Relaxed crystal structures

ZnSiF6 (R-3), relaxed in r2SCAN+rVV10:
{"group": "R-3", "cell": {"a": 4.778, "c": 12.909}, "sites": [["Si", "3a", 0, 0, 0], ["Zn", "3b", 0, 0, 0.5], ["F", "18f", 0.279, 0.2984, 0.0757]]}

ZnAuF7 (Imma), relaxed in r2SCAN+rVV10:
{"group": "Imma", "cell": {"a": 7.119, "b": 11.086, "c": 6.473}, "sites": [["Au", "4a", 0, 0, 0], ["Zn", "4c", 0.25, 0.25, 0.25], ["F", "4e", 0, 0.25, 0.343], ["F", "8h", 0, -0.0137, 0.2933], ["F", "16j", 0.1892, 0.1232, 0.0184]]}

ZnAuF7 (Pmma), relaxed in r2SCAN+rVV10:
{"group": "Pmma", "cell": {"a": 7.115, "b": 5.557, "c": 6.347}, "sites": [["Zn", "2b", 0, 0.5, 0], ["Au", "2e", 0.25, 0, 0.2437], ["F", "2e", 0.25, 0, 0.5428], ["F", "2e", 0.25, 0, 0.9433], ["F", "2f", 0.25, 0.5, 0.9062], ["F", "8l", 0.062, 0.2486, 0.242]]}

AgZnF7 (Imma), relaxed in r2SCAN+rVV10:
{"group": "Imma", "cell": {"a": 7.113, "b": 11.023, "c": 6.301}, "sites": [["Ag", "4a", 0, 0, 0], ["Zn", "4c", 0.25, 0.25, 0.25], ["F", "4e", 0, 0.25, 0.3506], ["F", "8h", 0, -0.0174, 0.2974], ["F", "16j", 0.1887, 0.1237, 0.0229]]}

ZnPdF6 (R-3), relaxed in r2SCAN+rVV10:
{"group": "R-3", "cell": {"a": 4.868, "c": 13.662}, "sites": [["Pd", "3a", 0, 0, 0], ["Zn", "3b", 0, 0, 0.5], ["F", "18f", 0.3179, 0.3229, 0.0818]]}

ZnCrF7 (Imma), relaxed in r2SCAN+rVV10:
{"group": "Imma", "cell": {"a": 7.11, "b": 10.952, "c": 6.049}, "sites": [["Cr", "4a", 0, 0, 0], ["Zn", "4c", 0.25, 0.25, 0.25], ["F", "4e", 0, 0.25, 0.3601], ["F", "8h", 0, -0.0162, 0.28], ["F", "16j", 0.1798, 0.1161, 0.021]]}

ZnVF7 (Imma), relaxed in r2SCAN+rVV10:
{"group": "Imma", "cell": {"a": 7.127, "b": 10.99, "c": 6.19}, "sites": [["V", "4a", 0, 0, 0], ["Zn", "4c", 0.25, 0.25, 0.25], ["F", "4e", 0, 0.25, 0.3525], ["F", "8h", 0, -0.018, 0.2787], ["F", "16j", 0.1787, 0.116, 0.0233]]}

ZnRuF7 (Imma), relaxed in r2SCAN:
{"group": "Imma", "cell": {"a": 7.186, "b": 11.141, "c": 6.767}, "sites": [["Ru", "4a", 0, 0, 0], ["Zn", "4c", 0.25, 0.25, 0.25], ["F", "4e", 0, 0.25, 0.3352], ["F", "8h", 0, -0.0288, 0.2676], ["F", "16j", 0.185, 0.1184, 0.0357]]}

LiZn4AuSi4F30 (P-1), relaxed in r2SCAN:
{"group": "P-1", "cell": {"a": 8.65, "b": 8.476, "c": 7.088, "alpha": 113.17, "beta": 109.66, "gamma": 80.62}, "sites": [["Au", "1a", 0, 0, 0], ["Li", "1b", 0, 0, 0.5], ["Zn", "2i", 0.4148, 0.791, 0.1035], ["Zn", "2i", 0.2082, 0.4144, 0.3134], ["Si", "2i", 0.3987, 0.8082, 0.6064], ["Si", "2i", 0.1918, 0.4016, 0.8001], ["F", "2i", 0.557, 0.6698, 0.6735], ["F", "2i", 0.2451, 0.9382, 0.5398], ["F", "2i", 0.5375, 0.9617, 0.6964], ["F", "2i", 0.2668, 0.6482, 0.5201], ["F", "2i", 0.3798, 0.8711, 0.8581], ["F", "2i", 0.4257, 0.7334, 0.3573], ["F", "2i", 0.3512, 0.2686, 0.8716], ["F", "2i", 0.0382, 0.5421, 0.7354], ["F", "2i", 0.3312, 0.5581, 0.8913], ["F", "2i", 0.061, 0.2485, 0.7129], ["F", "2i", 0.1749, 0.4745, 0.0538], ["F", "2i", 0.2197, 0.3379, 0.5537], ["F", "2i", 0.1688, 0.8466, 0.0934], ["F", "2i", 0.1631, 0.1643, 0.0898], ["F", "2i", 0.9731, 0.1008, 0.2796]]}

LiZn4AuSi4F30 (P-1), relaxed in r2SCAN+rVV10:
{"group": "P-1", "cell": {"a": 4.794, "b": 8.569, "c": 11.359, "alpha": 99.69, "beta": 77.85, "gamma": 106.29}, "sites": [["Au", "1a", 0, 0, 0], ["Li", "1g", 0, 0.5, 0.5], ["Zn", "2i", 0.6056, 0.3316, 0.1084], ["Zn", "2i", 0.7989, 0.9081, 0.3203], ["Si", "2i", 0.1984, 0.6176, 0.2041], ["Si", "2i", 0.4032, 0.2145, 0.3977], ["F", "2i", 0.5001, 0.6992, 0.2693], ["F", "2i", 0.9124, 0.5362, 0.1243], ["F", "2i", 0.1226, 0.8022, 0.2186], ["F", "2i", 0.2745, 0.4295, 0.1765], ["F", "2i", 0.9855, 0.5706, 0.3321], ["F", "2i", 0.4204, 0.6588, 0.0647], ["F", "2i", 0.6862, 0.2926, 0.4682], ["F", "2i", 0.1136, 0.1184, 0.3216], ["F", "2i", 0.3096, 0.3876, 0.4131], ["F", "2i", 0.4812, 0.0247, 0.3775], ["F", "2i", 0.17, 0.1579, 0.5287], ["F", "2i", 0.6235, 0.2524, 0.2586], ["F", "2i", 0.3347, 0.0909, 0.0801], ["F", "2i", 0.9401, 0.2158, 0.0217], ["F", "2i", 0.7486, 0.9624, 0.1527]]}

LiZn4AuSi4F30 (P-1), relaxed in r2SCAN+rVV10:
{"group": "P-1", "cell": {"a": 8.524, "b": 8.309, "c": 7.007, "alpha": 112.98, "beta": 108.7, "gamma": 80.66}, "sites": [["Au", "1a", 0, 0, 0], ["Li", "1b", 0, 0, 0.5], ["Zn", "2i", 0.4147, 0.7906, 0.1027], ["Zn", "2i", 0.2081, 0.4145, 0.3138], ["Si", "2i", 0.3976, 0.8085, 0.6059], ["Si", "2i", 0.1917, 0.4001, 0.7995], ["F", "2i", 0.5533, 0.6647, 0.6756], ["F", "2i", 0.2462, 0.9435, 0.537], ["F", "2i", 0.5416, 0.959, 0.6903], ["F", "2i", 0.2604, 0.6512, 0.5257], ["F", "2i", 0.3765, 0.879, 0.8604], ["F", "2i", 0.4264, 0.7251, 0.3543], ["F", "2i", 0.3479, 0.2611, 0.8731], ["F", "2i", 0.0413, 0.5463, 0.7328], ["F", "2i", 0.3374, 0.5533, 0.8867], ["F", "2i", 0.0552, 0.2494, 0.716], ["F", "2i", 0.1723, 0.4801, 0.0552], ["F", "2i", 0.2228, 0.3293, 0.5511], ["F", "2i", 0.1666, 0.8411, 0.094], ["F", "2i", 0.1681, 0.162, 0.0869], ["F", "2i", 0.972, 0.1057, 0.2824]]}

LiZn4AuSi4F30 (P1), relaxed in r2SCAN+rVV10:
{"group": "P1", "cell": {"a": 4.801, "b": 8.52, "c": 11.388, "alpha": 99.37, "beta": 77.88, "gamma": 106.34}, "sites": [["Au", "1a", 0.0045, 0.0064, 0.0008], ["Li", "1a", 0.6041, 0.3366, 0.1112], ["Zn", "1a", -0.0013, 0.4979, 0.4988], ["Zn", "1a", 0.4, 0.6767, 0.8994], ["Zn", "1a", 0.8001, 0.8998, 0.312], ["Zn", "1a", 0.203, 0.1022, 0.6862], ["Si", "1a", 0.1978, 0.6053, 0.202], ["Si", "1a", 0.7976, 0.391, 0.7998], ["Si", "1a", 0.4048, 0.2048, 0.3937], ["Si", "1a", 0.599, 0.7954, 0.6049], ["F", "1a", 0.4911, 0.6956, 0.2749], ["F", "1a", 0.9152, 0.5273, 0.1297], ["F", "1a", 0.1212, 0.7947, 0.2223], ["F", "1a", 0.2863, 0.4281, 0.1826], ["F", "1a", 0.9818, 0.5652, 0.3387], ["F", "1a", 0.4279, 0.6594, 0.0675], ["F", "1a", 0.6897, 0.2866, 0.4709], ["F", "1a", 0.104, 0.1166, 0.3271], ["F", "1a", 0.3201, 0.3891, 0.4191], ["F", "1a", 0.4797, 0.0178, 0.3798], ["F", "1a", 0.1791, 0.157, 0.5292], ["F", "1a", 0.6141, 0.2504, 0.2636], ["F", "1a", 0.3313, 0.0921, 0.082], ["F", "1a", 0.9437, 0.2198, 0.0198], ["F", "1a", 0.7499, 0.965, 0.1517], ["F", "1a", 0.506, 0.3112, 0.7263], ["F", "1a", 0.0992, 0.4725, 0.8675], ["F", "1a", 0.8772, 0.2046, 0.7771], ["F", "1a", 0.7326, 0.5819, 0.8178], ["F", "1a", 0.0141, 0.4364, 0.6644], ["F", "1a", 0.5886, 0.3515, 0.9319], ["F", "1a", 0.3069, 0.7117, 0.5341], ["F", "1a", 0.8939, 0.8834, 0.6749], ["F", "1a", 0.6805, 0.6117, 0.585], ["F", "1a", 0.5197, 0.9809, 0.6225], ["F", "1a", 0.8194, 0.8418, 0.4713], ["F", "1a", 0.3845, 0.7508, 0.7398], ["F", "1a", 0.6718, 0.9153, 0.9181], ["F", "1a", 0.0636, 0.7876, 0.9796], ["F", "1a", 0.257, 0.0442, 0.8482]]}
